Relaxed crystal structures

NiZrSe5 (I4/mmm), relaxed in r2SCAN+rVV10:
{"group": "I4/mmm", "cell": {"a": 5.258, "c": 21.415}, "sites": [["Ni", "4d", 0, 0.5, 0.25], ["Zr", "4e", 0, 0, 0.1044], ["Se", "4e", 0, 0, 0.2377], ["Se", "8g", 0, 0.5, 0.143], ["Se", "8h", 0.2503, 0.2503, 0]]}

NiZrSe5 (P21/m), relaxed in r2SCAN+rVV10:
{"group": "P2_1/m", "cell": {"a": 9.268, "b": 3.662, "c": 10.093, "beta": 113.61}, "sites": [["Zr", "2e", 0.2395, 0.25, 0.1348], ["Ni", "2e", 0.0749, 0.75, 0.3913], ["Se", "2e", 0.0253, 0.75, 0.1406], ["Se", "2e", 0.3314, 0.75, 0.9886], ["Se", "2e", 0.4777, 0.75, 0.2455], ["Se", "2e", 0.2588, 0.25, 0.4205], ["Se", "2e", 0.8986, 0.25, 0.3668]]}

NiZrSe5 (Cmcm), relaxed in r2SCAN+rVV10:
{"group": "Cmcm", "cell": {"a": 3.597, "b": 13.4, "c": 12.913}, "sites": [["Ni", "4a", 0, 0, 0], ["Zr", "4c", 0, 0.5276, 0.25], ["Se", "8f", 0, 0.1259, 0.1294], ["Se", "8f", 0, 0.4029, 0.0797], ["Se", "4c", 0, 0.8673, 0.25]]}

NiZrSe5 (Pmn21), relaxed in r2SCAN+rVV10:
{"group": "Pmn2_1", "cell": {"a": 3.73, "b": 15.697, "c": 5.145}, "sites": [["Ni", "2a", 0, 0.9109, 0], ["Zr", "2a", 0, 0.401, 0.2069], ["Se", "2a", 0, 0.0578, 0.1723], ["Se", "2a", 0, 0.1363, 0.7702], ["Se", "2a", 0, 0.4704, 0.7074], ["Se", "2a", 0, 0.692, 0.455], ["Se", "2a", 0, 0.7095, 0.9359]]}

NiZrSe5 (Pmn21), relaxed in r2SCAN+rVV10:
{"group": "Pmn2_1", "cell": {"a": 3.743, "b": 77.137, "c": 5.206}, "sites": [["Ni", "2a", 0, 0.8291, 0.008], ["Ni", "2a", 0, 0.9045, 0], ["Ni", "2a", 0, 0.9809, 0.0004], ["Ni", "2a", 0, 0.0573, 0.0003], ["Ni", "2a", 0, 0.1338, 0.0042], ["Se", "2a", 0, 0.8578, 0.1944], ["Se", "2a", 0, 0.9338, 0.192], ["Se", "2a", 0, 0.0102, 0.1918], ["Se", "2a", 0, 0.0865, 0.1913], ["Se", "2a", 0, 0.1644, 0.1857], ["Se", "2a", 0, 0.8752, 0.809], ["Se", "2a", 0, 0.9516, 0.8093], ["Se", "2a", 0, 0.028, 0.809], ["Se", "2a", 0, 0.1044, 0.8099], ["Se", "2a", 0, 0.1801, 0.7832], ["Zr", "2a", 0, 0.2343, 0.2226], ["Zr", "2a", 0, 0.3572, 0.445], ["Zr", "2a", 0, 0.4803, 0.6747], ["Zr", "2a", 0, 0.6034, 0.4453], ["Zr", "2a", 0, 0.7261, 0.221], ["Se", "2a", 0, 0.2477, 0.7207], ["Se", "2a", 0, 0.3706, 0.9459], ["Se", "2a", 0, 0.4937, 0.1748], ["Se", "2a", 0, 0.6169, 0.9444], ["Se", "2a", 0, 0.7398, 0.7222], ["Se", "2a", 0, 0.2943, 0.487], ["Se", "2a", 0, 0.2951, 0.9482], ["Se", "2a", 0, 0.4168, 0.7096], ["Se", "2a", 0, 0.4187, 0.1605], ["Se", "2a", 0, 0.5419, 0.9602], ["Se", "2a", 0, 0.5399, 0.4111], ["Se", "2a", 0, 0.6648, 0.7286], ["Se", "2a", 0, 0.6631, 0.1798], ["Se", "2a", 0, 0.7842, 0.4707], ["Se", "2a", 0, 0.79, 0.9164]]}

NiZrSe5 (P-1), relaxed in r2SCAN+rVV10:
{"group": "P-1", "cell": {"a": 9.254, "b": 11.781, "c": 15.499, "alpha": 92.19, "beta": 87.07, "gamma": 72.27}, "sites": [["Ni", "2i", -0.0006, 0.2499, 0.0049], ["Ni", "2i", 0.1995, 0.45, 0.0013], ["Ni", "2i", 0.4007, 0.6498, -0.0039], ["Ni", "2i", 0.6007, 0.8504, -0.0041], ["Ni", "2i", 0.8003, 0.0502, 0.0016], ["Zr", "2i", 0.8395, 0.9566, 0.594], ["Zr", "2i", 0.0387, 0.3577, 0.5945], ["Zr", "2i", 0.2394, 0.7573, 0.5936], ["Zr", "2i", 0.4389, 0.157, 0.5945], ["Zr", "2i", 0.6389, 0.5582, 0.594], ["Se", "2i", -0.0127, 0.428, 0.0841], ["Se", "2i", 0.1886, 0.628, 0.0782], ["Se", "2i", 0.3915, 0.824, 0.0771], ["Se", "2i", 0.5919, 0.0217, 0.0825], ["Se", "2i", 0.7889, 0.2244, 0.0861], ["Se", "2i", -0.0086, 0.9219, 0.0802], ["Se", "2i", 0.1895, 0.1219, 0.0849], ["Se", "2i", 0.3873, 0.3267, 0.0853], ["Se", "2i", 0.5881, 0.5289, 0.0811], ["Se", "2i", 0.7905, 0.7263, 0.0768], ["Se", "2i", 0.0539, 0.8474, 0.4651], ["Se", "2i", 0.254, 0.2473, 0.4657], ["Se", "2i", 0.4544, 0.6471, 0.465], ["Se", "2i", 0.6537, 0.0471, 0.4654], ["Se", "2i", 0.8541, 0.4475, 0.4654], ["Se", "2i", 0.0709, 0.9477, 0.7004], ["Se", "2i", 0.2711, 0.3488, 0.7006], ["Se", "2i", 0.4705, 0.7506, 0.6995], ["Se", "2i", 0.6729, 0.1496, 0.698], ["Se", "2i", 0.8698, 0.5487, 0.7011], ["Se", "2i", -0.0163, 0.7801, 0.699], ["Se", "2i", 0.1817, 0.182, 0.7001], ["Se", "2i", 0.3826, 0.5834, 0.7003], ["Se", "2i", 0.5843, 0.9826, 0.7014], ["Se", "2i", 0.7805, 0.3819, 0.6982]]}

NiZrSe5 (C2/m), relaxed in r2SCAN+rVV10:
{"group": "C2/m", "cell": {"a": 20.198, "b": 3.682, "c": 47.903, "beta": 118.57}, "sites": [["Zr", "4i", 0.8625, 0, 0.0282], ["Zr", "4i", 0.3133, 0, 0.1003], ["Zr", "4i", 0.0385, 0, 0.1567], ["Zr", "4i", 0.486, 0, 0.2279], ["Zr", "4i", 0.2178, 0, 0.2852], ["Ni", "4i", 0.6527, 0, 0.3409], ["Ni", "4i", 0.073, 0, 0.381], ["Ni", "4i", 0.4791, 0, 0.4139], ["Ni", "4i", 0.8855, 0, 0.4469], ["Ni", "4i", 0.2951, 0, 0.4821], ["Se", "4i", 0.2698, 0, 0.0336], ["Se", "4i", 0.4011, 0, 0.9961], ["Se", "4i", 0.4769, 0, 0.0517], ["Se", "4i", 0.9065, 0, 0.0951], ["Se", "4i", 0.699, 0, 0.077], ["Se", "4i", 0.7755, 0, 0.1327], ["Se", "4i", 0.4456, 0, 0.162], ["Se", "4i", 0.5793, 0, 0.1253], ["Se", "4i", 0.6524, 0, 0.1811], ["Se", "4i", 0.0819, 0, 0.2236], ["Se", "4i", 0.8728, 0, 0.2053], ["Se", "4i", 0.9522, 0, 0.2618], ["Se", "4i", 0.6221, 0, 0.2867], ["Se", "4i", 0.7636, 0, 0.256], ["Se", "4i", 0.8303, 0, 0.3125], ["Se", "4i", 0.0697, 0, 0.3317], ["Se", "4i", 0.2385, 0, 0.349], ["Se", "4i", 0.4866, 0, 0.3665], ["Se", "4i", 0.6603, 0, 0.3926], ["Se", "4i", 0.8911, 0, 0.3981], ["Se", "4i", 0.0664, 0, 0.4288], ["Se", "4i", 0.2985, 0, 0.4333], ["Se", "4i", 0.4724, 0, 0.4615], ["Se", "4i", 0.708, 0, 0.4688], ["Se", "4i", 0.8818, 0, 0.4955]]}

NiZrSe5 (P21/m), relaxed in r2SCAN+rVV10:
{"group": "P2_1/m", "cell": {"a": 5.747, "b": 3.684, "c": 73.051, "beta": 89.86}, "sites": [["Ni", "2e", 0.25, 0.25, 0], ["Ni", "2e", 0.3077, 0.25, 0.07], ["Ni", "2e", 0.8078, 0.75, 0.0699], ["Ni", "2e", 0.3696, 0.25, 0.1399], ["Ni", "2e", 0.8688, 0.75, 0.1399], ["Zr", "2e", 0.7054, 0.25, 0.2245], ["Zr", "2e", 0.2021, 0.75, 0.2636], ["Zr", "2e", 0.4799, 0.25, 0.3525], ["Zr", "2e", 0.9746, 0.75, 0.3915], ["Zr", "2e", 0.2528, 0.25, 0.4805], ["Se", "2e", 0.5948, 0.25, 0.017], ["Se", "2e", 0.0948, 0.75, 0.017], ["Se", "2e", 0.9632, 0.25, 0.0529], ["Se", "2e", 0.4632, 0.75, 0.0529], ["Se", "2e", 0.6527, 0.25, 0.0869], ["Se", "2e", 0.1524, 0.75, 0.0869], ["Se", "2e", 1.0248, 0.25, 0.1231], ["Se", "2e", 0.5247, 0.75, 0.123], ["Se", "2e", 0.7144, 0.25, 0.1572], ["Se", "2e", 0.2133, 0.75, 0.157], ["Se", "2e", 0.5008, 0.75, 0.202], ["Se", "2e", 0.9097, 0.75, 0.2019], ["Se", "2e", 0.7043, 0.75, 0.2518], ["Se", "2e", 0.204, 0.25, 0.2363], ["Se", "2e", 1.0004, 0.25, 0.2864], ["Se", "2e", 0.4097, 0.25, 0.2857], ["Se", "2e", 0.2718, 0.75, 0.3303], ["Se", "2e", 0.681, 0.75, 0.3296], ["Se", "2e", 0.4778, 0.75, 0.3797], ["Se", "2e", 0.9766, 0.25, 0.3643], ["Se", "2e", 0.7735, 0.25, 0.4144], ["Se", "2e", 0.1826, 0.25, 0.4137], ["Se", "2e", 0.0447, 0.75, 0.4583], ["Se", "2e", 0.4539, 0.75, 0.4576], ["Se", "2e", 0.2507, 0.75, 0.5077]]}

NiZrSe5 (Pnma), relaxed in r2SCAN+rVV10:
{"group": "Pbnm", "cell": {"a": 3.692, "b": 13.505, "c": 12.668}, "sites": [["Ni", "4a", 0, 0, 0], ["Zr", "4c", 0.5583, 0.0407, 0.25], ["Se", "8d", 0.0637, 0.1296, 0.1239], ["Se", "8d", 0.46, 0.9049, 0.0868], ["Se", "4c", 0.064, 0.8768, 0.25]]}

NiZrSe5 (P21/m), relaxed in r2SCAN+rVV10:
{"group": "P2_1/m", "cell": {"a": 9.759, "b": 3.696, "c": 48.265, "beta": 115.49}, "sites": [["Zr", "2e", 0.2262, 0.25, 0.026], ["Zr", "2e", 0.1173, 0.75, 0.0975], ["Zr", "2e", 0.57, 0.25, 0.1494], ["Zr", "2e", 0.4567, 0.75, 0.2202], ["Zr", "2e", 0.9228, 0.25, 0.2724], ["Ni", "2e", 0.7875, 0.75, 0.3288], ["Ni", "2e", 0.6306, 0.25, 0.3718], ["Ni", "2e", 0.4486, 0.75, 0.4083], ["Ni", "2e", 0.2585, 0.25, 0.4419], ["Ni", "2e", 0.0823, 0.75, 0.4798], ["Se", "2e", 0.0368, 0.75, 0.0326], ["Se", "2e", 0.3076, 0.75, 0.9938], ["Se", "2e", 0.4565, 0.75, 0.0472], ["Se", "2e", 0.3071, 0.25, 0.0909], ["Se", "2e", 0.8871, 0.25, 0.0765], ["Se", "2e", 0.0372, 0.25, 0.1299], ["Se", "2e", 0.3805, 0.75, 0.156], ["Se", "2e", 0.6541, 0.75, 0.1176], ["Se", "2e", 0.7994, 0.75, 0.1711], ["Se", "2e", 0.651, 0.25, 0.2143], ["Se", "2e", 0.2289, 0.25, 0.2001], ["Se", "2e", 0.385, 0.25, 0.2541], ["Se", "2e", 0.7287, 0.75, 0.2759], ["Se", "2e", 1.0114, 0.75, 0.2419], ["Se", "2e", 0.1514, 0.75, 0.2961], ["Se", "2e", 0.6204, 0.25, 0.3225], ["Se", "2e", 0.9591, 0.25, 0.3348], ["Se", "2e", 0.4574, 0.75, 0.3606], ["Se", "2e", 0.8062, 0.75, 0.3805], ["Se", "2e", 0.2736, 0.25, 0.3943], ["Se", "2e", 0.6229, 0.25, 0.4204], ["Se", "2e", 0.0835, 0.75, 0.4303], ["Se", "2e", 0.4315, 0.75, 0.4554], ["Se", "2e", 0.9112, 0.25, 0.4701], ["Se", "2e", 0.2535, 0.25, 0.4906]]}

NiZrSe5 (P21/m), relaxed in HSE06+D3:
{"group": "P2_1/m", "cell": {"a": 8.857, "b": 3.621, "c": 10.048, "beta": 116.44}, "sites": [["Zr", "2e", 0.254, 0.25, 0.1397], ["Ni", "2e", 0.0834, 0.75, 0.3942], ["Se", "2e", 0.0292, 0.75, 0.14], ["Se", "2e", 0.3353, 0.75, 0.9895], ["Se", "2e", 0.5076, 0.75, 0.2553], ["Se", "2e", 0.2774, 0.25, 0.427], ["Se", "2e", 0.8962, 0.25, 0.3631]]}

NiZrSe5 (Pmn21), relaxed in HSE06+D3:
{"group": "Pmn2_1", "cell": {"a": 3.715, "b": 15.467, "c": 5.09}, "sites": [["Ni", "2a", 0, 0.9087, 0], ["Zr", "2a", 0, 0.4015, 0.2162], ["Se", "2a", 0, 0.0579, 0.1745], ["Se", "2a", 0, 0.14, 0.7845], ["Se", "2a", 0, 0.4698, 0.7164], ["Se", "2a", 0, 0.6872, 0.4572], ["Se", "2a", 0, 0.7173, 0.9101]]}

NiZrSe5 (P21/m), relaxed in r2SCAN+rVV10:
{"group": "P2_1/m", "cell": {"a": 5.738, "b": 3.681, "c": 44.205, "beta": 91.9}, "sites": [["Ni", "2e", 0.2128, 0.25, 0.1158], ["Ni", "2e", 0.2501, 0.25, 0], ["Ni", "2e", 0.2864, 0.25, 0.8842], ["Zr", "2e", 0.5749, 0.25, 0.6794], ["Zr", "2e", 0.7433, 0.25, 0.4677], ["Zr", "2e", 0.9099, 0.25, 0.2559], ["Se", "2e", 0.0655, 0.25, 0.5702], ["Se", "2e", 0.0785, 0.25, 0.699], ["Se", "2e", 0.2334, 0.25, 0.3584], ["Se", "2e", 0.246, 0.25, 0.4873], ["Se", "2e", 0.3043, 0.25, 0.7814], ["Se", "2e", 0.4143, 0.25, 0.2755], ["Se", "2e", 0.475, 0.25, 0.569], ["Se", "2e", 0.5515, 0.25, 0.088], ["Se", "2e", 0.5886, 0.25, 0.9718], ["Se", "2e", 0.6245, 0.25, 0.8558], ["Se", "2e", 0.6431, 0.25, 0.3573], ["Se", "2e", 0.8744, 0.25, 0.1445], ["Se", "2e", 0.8947, 0.25, 0.7814], ["Se", "2e", 0.9112, 0.25, 0.0282], ["Se", "2e", 0.9483, 0.25, 0.9122]]}
